Relaxed structures from a DFT study of the aqueous cleavage of the Si-O bond of Si(CH2Cl)(OH)2-OSiH3 (a cluster model of a low-k film or a silane's monolayer) by HF2⁻; 3 further explicit waters

They can include metastable forms and fragments. Learned potentials proposed many of the starting structures.

The reactants' complex (1 C, 1 Cl, 2 F, 14 H, 6 O and 2 Si atoms, charge -1, singlet), relaxed in B3LYP-D4 in a continuum of water:
26
pbc="F F F"
O -0.18 1.205 0.583
Si -1.131 -0.124 0.723
O -1.916 -0.482 -0.653
C -2.454 0.105 2.028
Cl -1.708 0.315 3.678
O -0.141 -1.337 1.18
Si 1.044 -1.917 2.16
F -0.344 2.325 -3.109
F -0.856 3.084 -1.01
O -0.501 -0.373 -2.879
O 2.447 0.677 -0.033
O 1.914 -1.265 -1.89
H -0.475 1.962 -0.006
H -1.406 -0.46 -1.52
H -3.066 0.998 1.843
H -3.119 -0.767 2.093
H 0.447 -2.839 3.155
H 1.731 -0.808 2.863
H 2.019 -2.658 1.326
H -0.591 2.7 -2.111
H -0.396 0.595 -3.023
H 0.384 -0.691 -2.573
H 1.53 0.954 0.203
H 2.854 1.46 -0.433
H 2.15 -0.583 -1.211
H 1.762 -2.077 -1.384

The products' complex (1 C, 1 Cl, 2 F, 14 H, 6 O and 2 Si atoms, charge -1, singlet), relaxed in B3LYP-D4 in a continuum of water:
26
pbc="F F F"
O 0.068 -2.337 0.617
Si 1.354 -1.749 -0.165
O 1.477 -0.125 -0.108
C 1.336 -2.452 -1.892
Cl 2.766 -1.906 -2.872
O -0.701 1.025 -1.012
Si -1.276 0.977 -2.559
F 2.713 -2.26 0.55
F -2.185 1.114 0.963
O -1.034 -0.762 2.394
O 1.246 0.924 2.592
O -0.71 2.865 2.238
H -0.389 -1.766 1.318
H 0.688 0.379 -0.468
H 1.355 -3.551 -1.879
H 0.437 -2.132 -2.435
H -0.127 0.646 -3.434
H -1.844 2.29 -2.963
H -2.331 -0.058 -2.707
H -1.32 2.259 1.737
H -0.236 -0.257 2.669
H -1.546 -0.094 1.862
H 0.639 1.693 2.471
H 1.456 0.638 1.681
H -1.349 1.065 -0.213
H -0.488 3.574 1.615

An intermediate (1 C, 1 Cl, 2 F, 14 H, 6 O and 2 Si atoms, charge -1, singlet), relaxed in B3LYP-D4 in a continuum of water:
26
pbc="F F F"
O 0.201 -0.566 -1.188
Si -0.443 -0.964 0.334
O -1.004 0.257 1.363
C -0.873 -2.779 0.704
Cl 0.346 -3.788 1.608
O 1.101 -0.877 1.066
Si 2.643 -1.245 0.713
F -0.908 3.026 -2.224
F -2.081 -0.938 -0.457
O -3.08 1.376 -1.568
O 1.021 2.035 -1.217
O 0.641 2.44 1.428
H -0.458 -0.576 -1.898
H -1.927 0.505 1.207
H -1.796 -2.828 1.298
H -1.06 -3.315 -0.236
H 3.335 -1.713 1.942
H 3.37 -0.044 0.215
H 2.764 -2.304 -0.323
H 0.053 1.648 1.511
H -2.706 0.555 -1.188
H -2.306 1.93 -1.788
H -0.056 2.607 -1.785
H 0.83 1.062 -1.249
H 1.415 2.24 1.976
H 0.981 2.258 -0.247
